Relaxed structures from a DFT study of Co on Si's site at the Frank partial of interstitial type in Si (Fd-3m)

They can include metastable forms and reference structures, such as a clean host or a free molecule. Learned potentials proposed many of the starting structures, and made any amorphous part.

The defect in the dipole's cell (CoSi623, charge -1), relaxed in r2SCAN:
624
Lattice="20.0514 -20.3168 -0.0005 20.2121 20.3168 -0.0013 0 0 15.3992" pbc="T T T"
Si 25.356 -12.39 0.019
Si 18.648 -9.762 0.023
Si 14.115 -9.176 0.013
Si 20.897 -9.01 0.039
Si 14.135 -6.781 0.047
Si 30.063 3.964 0.019
Si 30.036 6.43 0.015
Si 25.574 6.777 0.041
Si 18.798 9.023 0.036
Si 25.585 9.17 0.005
Si 21.047 9.771 0.017
Si 14.33 12.408 0.018
Si 25.375 -10.046 0.053
Si 27.658 -9.513 0.093
Si 27.659 -7.13 0.103
Si 20.927 -6.659 0.074
Si 29.92 -6.546 0.107
Si 23.206 -5.966 0.089
Si 16.37 -5.902 0.068
Si 29.945 -4.149 0.132
Si 23.256 -3.591 0.123
Si 16.386 -3.52 0.115
Si 25.541 -2.873 0.138
Si 11.8 -2.815 0.122
Si 18.666 -2.738 0.121
Si 21.047 2.75 0.119
Si 27.909 2.804 0.086
Si 23.329 3.527 0.108
Si 16.454 3.604 0.133
Si 23.337 5.908 0.062
Si 16.496 5.981 0.093
Si 9.776 6.563 0.126
Si 18.776 6.671 0.073
Si 12.04 7.147 0.112
Si 12.036 9.53 0.092
Si 14.321 10.063 0.054
Si 25.505 -0.454 0.22
Si 18.719 -0.366 0.183
Si 20.998 0.377 0.178
Si 14.167 2.895 0.162
Si 9.756 4.165 0.174
Si 27.754 0.334 0.294
Si 14.176 0.473 0.276
Si 11.914 -0.296 0.426
Co 30.908 1.277 1.436
Si 8.295 -1.341 1.476
Si 6.007 -1.138 1.603
Si 33.122 1.249 1.634
Si 33.6 -1.018 1.689
Si 5.942 1.124 1.66
Si 3.83 1.954 1.745
Si 37.773 1.975 1.743
Si 22.077 18.35 1.737
Si 19.714 -19.146 1.758
Si 6.385 -4.774 1.843
Si 8.502 -3.638 1.843
Si 35.732 -1.873 1.762
Si 22.124 16.008 1.838
Si 19.93 19.161 1.758
Si 24.114 -16.063 1.874
Si 17.554 -15.999 1.85
Si 19.749 -15.203 1.864
Si 26.441 -13.251 1.943
Si 13.079 -13.222 1.894
Si 19.755 -12.869 1.904
Si 15.259 -12.239 1.904
Si 21.991 -12.136 1.922
Si 15.274 -9.88 1.935
Si 10.813 -9.584 1.9
Si 10.858 -7.202 1.893
Si 33.312 -4.718 1.899
Si 35.591 -4.193 1.871
Si 6.359 4.739 1.899
Si 33.298 4.769 1.876
Si 28.862 7.178 1.9
Si 22.197 9.029 1.944
Si 28.9 9.565 1.895
Si 24.427 9.884 1.925
Si 17.7 12.161 1.917
Si 24.431 12.242 1.888
Si 19.935 12.888 1.897
Si 26.616 13.215 1.87
Si 13.246 13.271 1.944
Si 19.927 15.221 1.856
Si 28.74 -10.436 2.021
Si 22.022 -9.797 1.959
Si 24.301 -9.159 1.979
Si 17.502 -9.02 1.951
Si 30.996 -7.483 2.02
Si 24.338 -6.787 2.008
Si 17.523 -6.657 1.988
Si 26.625 -6.146 2.026
Si 12.979 -6.035 1.974
Si 19.786 -5.88 2.002
Si 26.705 -3.714 2.047
Si 12.969 -3.597 2.036
Si 19.823 -3.515 2.04
Si 15.23 -2.737 2.047
Si 24.496 2.745 2.037
Si 31.301 3.404 1.971
Si 19.891 3.529 2.039
Si 26.766 3.592 2.021
Si 19.92 5.894 2
Si 26.734 6.029 1.967
Si 13.107 6.21 2.04
Si 22.184 6.667 1.982
Si 15.388 6.829 2.015
Si 8.693 7.5 2.036
Si 15.408 9.193 1.979
Si 17.683 9.824 1.957
Si 10.953 10.453 2.019
Si 28.999 -3.003 2.053
Si 22.113 -2.784 2.051
Si 22.149 -0.408 2.109
Si 24.421 0.349 2.149
Si 17.576 0.422 2.116
Si 17.601 2.799 2.06
Si 10.791 3.157 2.134
Si 13.071 3.802 2.078
Si 29.073 -0.453 2.164
Si 15.308 -0.34 2.172
Si 10.873 0.718 2.427
Si 8.82 -0.069 3.337
Si 31.052 0.37 3.364
Si 5.028 -1.93 3.549
Si 34.515 1.916 3.464
Si 36.702 1.185 3.625
Si 7.143 1.594 3.58
Si 20.737 -18.343 3.685
Si 32.476 -1.545 3.652
Si 2.872 -1.16 3.652
Si 36.816 -1.126 3.662
Si 2.825 1.154 3.668
Si 18.903 18.364 3.679
Si 20.827 -16.001 3.782
Si 23.044 -15.262 3.801
Si 16.465 -15.235 3.785
Si 16.431 -12.912 3.821
Si 23.079 -12.947 3.843
Si 18.643 -12.099 3.833
Si 11.957 -10.233 3.83
Si 9.709 -6.546 3.807
Si 5.179 -4.22 3.758
Si 9.726 -4.154 3.79
Si 32.244 -3.847 3.829
Si 7.442 3.88 3.82
Si 30.029 4.157 3.818
Si 34.517 4.208 3.776
Si 30.003 6.543 3.824
Si 32.127 7.721 3.817
Si 27.75 10.233 3.819
Si 21.048 12.113 3.824
Si 27.788 12.601 3.798
Si 23.262 12.918 3.809
Si 16.607 12.976 3.833
Si 23.221 15.241 3.767
Si 16.626 15.294 3.785
Si 18.847 16.021 3.774
Si 25.358 -12.387 3.867
Si 25.378 -10.041 3.901
Si 18.654 -9.757 3.871
Si 27.66 -9.506 3.94
Si 14.118 -9.165 3.862
Si 20.904 -9.004 3.887
Si 27.66 -7.12 3.947
Si 14.136 -6.773 3.896
Si 20.935 -6.652 3.921
Si 29.916 -6.52 3.946
Si 23.216 -5.958 3.936
Si 16.372 -5.898 3.917
Si 23.337 5.908 3.909
Si 16.496 5.981 3.942
Si 18.776 6.671 3.922
Si 25.574 6.778 3.886
Si 18.798 9.023 3.884
Si 25.586 9.171 3.851
Si 12.036 9.531 3.94
Si 21.048 9.771 3.865
Si 14.321 10.061 3.902
Si 14.332 12.405 3.864
Si 29.933 -4.11 3.966
Si 23.273 -3.581 3.967
Si 16.387 -3.517 3.964
Si 25.567 -2.868 3.981
Si 11.799 -2.815 3.971
Si 18.668 -2.737 3.969
Si 18.722 -0.365 4.031
Si 21.001 0.377 4.024
Si 21.049 2.75 3.965
Si 27.952 2.832 3.959
Si 14.166 2.895 4.012
Si 23.331 3.527 3.952
Si 16.454 3.604 3.982
Si 9.755 4.165 4.024
Si 9.775 6.563 3.976
Si 12.04 7.147 3.961
Si 25.62 -0.453 4.07
Si 27.927 0.317 4.138
Si 14.175 0.473 4.125
Si 11.912 -0.296 4.276
Si 8.294 -1.34 5.326
Si 31.508 1.447 5.424
Si 6.006 -1.14 5.452
Si 33.745 -1.087 5.542
Si 5.94 1.122 5.509
Si 33.772 1.18 5.499
Si 19.699 -19.142 5.594
Si 35.846 -1.937 5.599
Si 3.829 1.955 5.593
Si 37.752 1.98 5.567
Si 22.071 18.352 5.584
Si 19.921 19.162 5.601
Si 24.114 -16.062 5.722
Si 17.559 -15.997 5.702
Si 19.754 -15.206 5.715
Si 13.096 -13.192 5.737
Si 10.857 -7.196 5.745
Si 6.385 -4.774 5.692
Si 33.332 -4.722 5.744
Si 35.626 -4.236 5.721
Si 8.502 -3.637 5.692
Si 6.359 4.74 5.748
Si 33.337 4.806 5.713
Si 28.893 9.586 5.75
Si 24.432 12.242 5.737
Si 19.937 12.887 5.745
Si 26.617 13.216 5.719
Si 19.928 15.219 5.701
Si 22.124 16.009 5.685
Si 26.441 -13.25 5.791
Si 19.754 -12.873 5.754
Si 15.275 -12.221 5.751
Si 21.988 -12.143 5.771
Si 15.281 -9.867 5.783
Si 22.014 -9.806 5.809
Si 10.811 -9.574 5.753
Si 24.289 -9.176 5.828
Si 17.509 -9.012 5.799
Si 17.527 -6.651 5.836
Si 12.979 -6.032 5.825
Si 19.791 -5.876 5.85
Si 31.218 3.717 5.756
Si 19.92 5.893 5.849
Si 26.729 6.041 5.818
Si 22.184 6.667 5.83
Si 28.849 7.205 5.75
Si 22.198 9.029 5.792
Si 15.409 9.192 5.828
Si 17.683 9.826 5.804
Si 24.428 9.883 5.773
Si 17.7 12.164 5.761
Si 13.251 13.268 5.787
Si 28.741 -10.432 5.869
Si 30.997 -7.471 5.861
Si 24.316 -6.811 5.859
Si 26.596 -6.19 5.878
Si 26.64 -3.781 5.906
Si 12.969 -3.595 5.886
Si 19.829 -3.512 5.886
Si 28.918 -3.132 5.946
Si 22.121 -2.781 5.895
Si 15.23 -2.736 5.896
Si 22.166 -0.405 5.943
Si 24.492 2.749 5.881
Si 17.602 2.798 5.908
Si 19.892 3.529 5.886
Si 26.752 3.606 5.863
Si 13.07 3.801 5.927
Si 13.107 6.21 5.889
Si 15.388 6.828 5.864
Si 8.693 7.503 5.884
Si 10.953 10.46 5.864
Si 15.308 -0.34 6.021
Si 17.576 0.422 5.963
Si 24.449 0.352 5.969
Si 10.79 3.156 5.983
Si 28.858 -0.691 6.203
Si 10.869 0.718 6.278
Si 8.814 -0.068 7.19
Si 30.884 0.077 7.174
Si 5.027 -1.932 7.399
Si 7.134 1.594 7.434
Si 20.725 -18.345 7.53
Si 32.553 -1.579 7.456
Si 2.871 -1.161 7.499
Si 36.843 -1.139 7.527
Si 2.817 1.154 7.514
Si 36.836 1.174 7.53
Si 34.699 1.957 7.457
Si 18.926 18.356 7.54
Si 20.828 -16.003 7.634
Si 16.476 -15.22 7.636
Si 5.182 -4.223 7.609
Si 9.725 -4.152 7.642
Si 34.524 4.244 7.634
Si 23.223 15.24 7.616
Si 16.643 15.276 7.647
Si 18.859 16.014 7.627
Si 23.045 -15.266 7.652
Si 23.077 -12.951 7.693
Si 16.437 -12.9 7.672
Si 25.356 -12.391 7.717
Si 18.648 -12.095 7.684
Si 11.958 -10.231 7.679
Si 18.654 -9.755 7.721
Si 14.119 -9.163 7.711
Si 20.902 -9.006 7.737
Si 14.137 -6.771 7.746
Si 9.707 -6.543 7.66
Si 32.253 -3.867 7.664
Si 7.44 3.879 7.67
Si 29.965 4.185 7.677
Si 29.988 6.567 7.677
Si 25.57 6.783 7.739
Si 32.127 7.723 7.662
Si 18.799 9.024 7.732
Si 25.583 9.176 7.704
Si 21.049 9.771 7.714
Si 27.744 10.243 7.676
Si 21.05 12.112 7.673
Si 14.334 12.403 7.712
Si 27.785 12.608 7.652
Si 23.264 12.918 7.658
Si 16.613 12.963 7.688
Si 25.374 -10.047 7.751
Si 27.658 -9.515 7.791
Si 27.657 -7.132 7.801
Si 20.928 -6.655 7.772
Si 29.92 -6.548 7.807
Si 23.207 -5.966 7.787
Si 16.373 -5.897 7.766
Si 29.94 -4.151 7.84
Si 23.254 -3.59 7.821
Si 16.389 -3.516 7.812
Si 25.541 -2.882 7.84
Si 11.799 -2.814 7.821
Si 18.669 -2.736 7.816
Si 21.047 2.751 7.814
Si 27.905 2.827 7.806
Si 23.328 3.528 7.8
Si 16.455 3.604 7.83
Si 23.335 5.909 7.759
Si 16.497 5.98 7.791
Si 9.774 6.562 7.825
Si 18.777 6.671 7.77
Si 12.039 7.147 7.809
Si 12.035 9.531 7.786
Si 14.321 10.059 7.75
Si 25.541 -0.459 7.941
Si 18.726 -0.364 7.875
Si 21.008 0.378 7.862
Si 14.166 2.895 7.861
Si 9.754 4.164 7.873
Si 14.174 0.473 7.973
Si 11.911 -0.296 8.125
Si 27.804 0.305 8.064
Si 8.288 -1.341 9.178
Si 31.388 1.351 9.16
Si 5.999 -1.139 9.305
Si 33.673 1.153 9.327
Si 33.736 -1.108 9.392
Si 5.925 1.123 9.363
Si 22.085 18.348 9.439
Si 19.747 -19.146 9.474
Si 6.385 -4.777 9.548
Si 8.501 -3.638 9.545
Si 35.844 -1.942 9.451
Si 3.808 1.951 9.451
Si 37.818 1.983 9.47
Si 22.131 16.006 9.537
Si 19.94 19.159 9.461
Si 24.111 -16.067 9.575
Si 17.564 -15.992 9.555
Si 19.757 -15.204 9.566
Si 26.438 -13.254 9.642
Si 13.082 -13.208 9.584
Si 19.755 -12.872 9.606
Si 15.265 -12.231 9.6
Si 21.988 -12.145 9.622
Si 15.274 -9.874 9.633
Si 10.811 -9.577 9.603
Si 17.503 -9.018 9.65
Si 10.857 -7.198 9.595
Si 33.33 -4.731 9.592
Si 35.624 -4.243 9.569
Si 31.195 3.642 9.561
Si 6.357 4.737 9.599
Si 33.309 4.784 9.562
Si 28.843 7.211 9.612
Si 22.197 9.031 9.644
Si 28.89 9.587 9.605
Si 24.427 9.886 9.627
Si 17.705 12.156 9.615
Si 24.431 12.244 9.59
Si 19.939 12.884 9.596
Si 26.619 13.211 9.579
Si 13.251 13.26 9.636
Si 19.936 15.216 9.555
Si 28.739 -10.44 9.72
Si 22.011 -9.809 9.659
Si 24.286 -9.182 9.679
Si 30.999 -7.492 9.718
Si 24.309 -6.819 9.709
Si 17.521 -6.656 9.687
Si 26.588 -6.201 9.729
Si 12.979 -6.033 9.675
Si 19.784 -5.881 9.701
Si 12.969 -3.596 9.736
Si 19.818 -3.517 9.738
Si 22.105 -2.787 9.748
Si 15.231 -2.736 9.745
Si 24.476 2.747 9.735
Si 19.889 3.531 9.735
Si 26.737 3.602 9.724
Si 19.919 5.896 9.699
Si 26.724 6.041 9.669
Si 13.107 6.21 9.738
Si 22.184 6.668 9.681
Si 15.389 6.826 9.713
Si 8.691 7.497 9.735
Si 15.41 9.189 9.676
Si 17.686 9.82 9.655
Si 10.954 10.446 9.716
Si 26.627 -3.794 9.757
Si 28.904 -3.152 9.799
Si 22.134 -0.409 9.8
Si 24.401 0.349 9.84
Si 17.576 0.422 9.807
Si 17.6 2.799 9.757
Si 10.791 3.156 9.833
Si 13.07 3.801 9.776
Si 15.308 -0.34 9.868
Si 28.822 -0.714 10.07
Si 10.872 0.717 10.126
Si 8.818 -0.067 11.036
Si 30.859 0.072 11.011
Si 5.024 -1.929 11.255
Si 32.531 -1.587 11.304
Si 7.139 1.595 11.276
Si 34.619 1.935 11.293
Si 20.722 -18.347 11.421
Si 2.867 -1.16 11.361
Si 36.842 -1.14 11.375
Si 2.815 1.153 11.388
Si 36.777 1.173 11.37
Si 18.926 18.357 11.389
Si 20.825 -16.004 11.489
Si 23.043 -15.267 11.503
Si 16.462 -15.231 11.483
Si 23.074 -12.953 11.545
Si 16.428 -12.909 11.522
Si 18.64 -12.102 11.534
Si 11.957 -10.24 11.529
Si 9.709 -6.548 11.512
Si 5.178 -4.219 11.462
Si 9.727 -4.156 11.493
Si 32.246 -3.875 11.511
Si 7.441 3.879 11.52
Si 29.976 4.143 11.512
Si 34.507 4.227 11.478
Si 29.997 6.535 11.52
Si 32.124 7.712 11.513
Si 27.755 10.222 11.543
Si 21.048 12.112 11.528
Si 27.791 12.593 11.512
Si 23.262 12.919 11.512
Si 16.615 12.961 11.537
Si 23.221 15.241 11.472
Si 16.644 15.275 11.495
Si 18.859 16.014 11.475
Si 25.354 -12.395 11.569
Si 25.371 -10.051 11.602
Si 18.648 -9.761 11.571
Si 27.655 -9.521 11.641
Si 14.117 -9.168 11.562
Si 20.896 -9.012 11.587
Si 14.136 -6.776 11.597
Si 20.923 -6.661 11.622
Si 23.201 -5.973 11.638
Si 16.37 -5.9 11.617
Si 23.334 5.911 11.611
Si 16.497 5.981 11.643
Si 18.776 6.671 11.623
Si 25.571 6.783 11.593
Si 18.797 9.024 11.586
Si 25.585 9.174 11.555
Si 12.037 9.527 11.64
Si 21.047 9.771 11.566
Si 14.323 10.053 11.598
Si 14.337 12.395 11.559
Si 27.652 -7.14 11.652
Si 29.917 -6.559 11.656
Si 29.932 -4.167 11.69
Si 23.245 -3.597 11.671
Si 16.385 -3.519 11.664
Si 25.529 -2.892 11.691
Si 11.8 -2.816 11.672
Si 18.664 -2.738 11.668
Si 18.711 -0.365 11.726
Si 20.984 0.378 11.716
Si 21.04 2.751 11.665
Si 27.901 2.81 11.655
Si 14.167 2.896 11.711
Si 23.319 3.531 11.653
Si 16.455 3.604 11.681
Si 9.755 4.163 11.724
Si 9.775 6.561 11.676
Si 12.039 7.144 11.66
Si 25.519 -0.469 11.791
Si 14.177 0.473 11.823
Si 27.778 0.283 11.926
Si 11.914 -0.296 11.975
Si 8.296 -1.34 13.025
Si 31.33 1.281 13.035
Si 6.008 -1.138 13.154
Si 33.731 -1.114 13.235
Si 5.946 1.123 13.212
Si 33.624 1.148 13.196
Si 19.671 -19.144 13.339
Si 35.839 -1.94 13.297
Si 3.836 1.954 13.3
Si 37.715 1.972 13.344
Si 22.065 18.353 13.296
Si 19.913 19.161 13.323
Si 24.115 -16.063 13.425
Si 17.545 -16.001 13.406
Si 19.743 -15.211 13.416
Si 13.077 -13.225 13.434
Si 10.858 -7.207 13.447
Si 6.385 -4.772 13.395
Si 33.336 -4.742 13.429
Si 35.625 -4.241 13.413
Si 8.502 -3.636 13.393
Si 31.203 3.582 13.397
Si 6.359 4.739 13.449
Si 33.301 4.764 13.412
Si 24.431 12.242 13.44
Si 19.935 12.888 13.449
Si 26.615 13.217 13.424
Si 19.926 15.22 13.41
Si 22.121 16.01 13.39
Si 26.441 -13.251 13.493
Si 19.745 -12.879 13.456
Si 15.258 -12.239 13.451
Si 21.981 -12.15 13.472
Si 15.273 -9.881 13.483
Si 22.006 -9.815 13.51
Si 10.812 -9.59 13.456
Si 24.28 -9.189 13.529
Si 17.501 -9.021 13.5
Si 17.521 -6.658 13.538
Si 12.978 -6.038 13.526
Si 26.73 6.034 13.518
Si 22.183 6.667 13.534
Si 28.881 7.139 13.49
Si 22.196 9.03 13.495
Si 15.408 9.194 13.53
Si 28.908 9.539 13.47
Si 17.683 9.827 13.509
Si 24.427 9.884 13.477
Si 17.699 12.165 13.472
Si 13.254 13.253 13.48
Si 28.74 -10.437 13.571
Si 31.001 -7.488 13.57
Si 24.302 -6.827 13.559
Si 26.578 -6.211 13.58
Si 19.783 -5.882 13.552
Si 26.613 -3.812 13.605
Si 12.969 -3.599 13.587
Si 19.818 -3.518 13.59
Si 28.881 -3.173 13.635
Si 22.106 -2.786 13.601
Si 15.23 -2.738 13.597
Si 22.119 -0.409 13.645
Si 24.474 2.747 13.582
Si 17.6 2.798 13.61
Si 19.89 3.529 13.59
Si 26.737 3.606 13.567
Si 13.071 3.801 13.627
Si 19.919 5.893 13.551
Si 13.108 6.21 13.589
Si 15.389 6.829 13.565
Si 8.693 7.499 13.586
Si 10.955 10.449 13.567
Si 15.307 -0.341 13.722
Si 17.576 0.421 13.664
Si 24.378 0.352 13.681
Si 10.792 3.156 13.683
Si 28.832 -0.75 13.882
Si 10.875 0.717 13.976
Si 8.823 -0.069 14.888
Si 30.815 -0.002 14.921
Si 5.029 -1.929 15.1
Si 32.512 -1.617 15.124
Si 7.148 1.595 15.131
Si 20.735 -18.344 15.242
Si 2.873 -1.159 15.204
Si 36.794 -1.136 15.244
Si 2.825 1.154 15.22
Si 34.458 1.913 15.227
Si 20.825 -16.002 15.335
Si 16.449 -15.24 15.334
Si 5.178 -4.219 15.309
Si 9.727 -4.154 15.341
Si 32.259 -3.895 15.343
Si 36.658 1.174 15.263
Si 34.49 4.217 15.337
Si 23.221 15.241 15.318
Si 18.844 16.021 15.33
Si 18.889 18.365 15.252
Si 23.043 -15.264 15.352
Si 16.421 -12.916 15.373
Si 23.077 -12.949 15.393
Si 18.635 -12.104 15.385
Si 11.957 -10.256 15.38
Si 9.708 -6.546 15.358
Si 7.443 3.88 15.37
Si 32.123 7.688 15.369
Si 27.749 10.232 15.375
Si 21.048 12.113 15.376
Si 27.788 12.6 15.35
Si 23.262 12.919 15.359
Si 16.606 12.977 15.395
Si 16.624 15.296 15.359
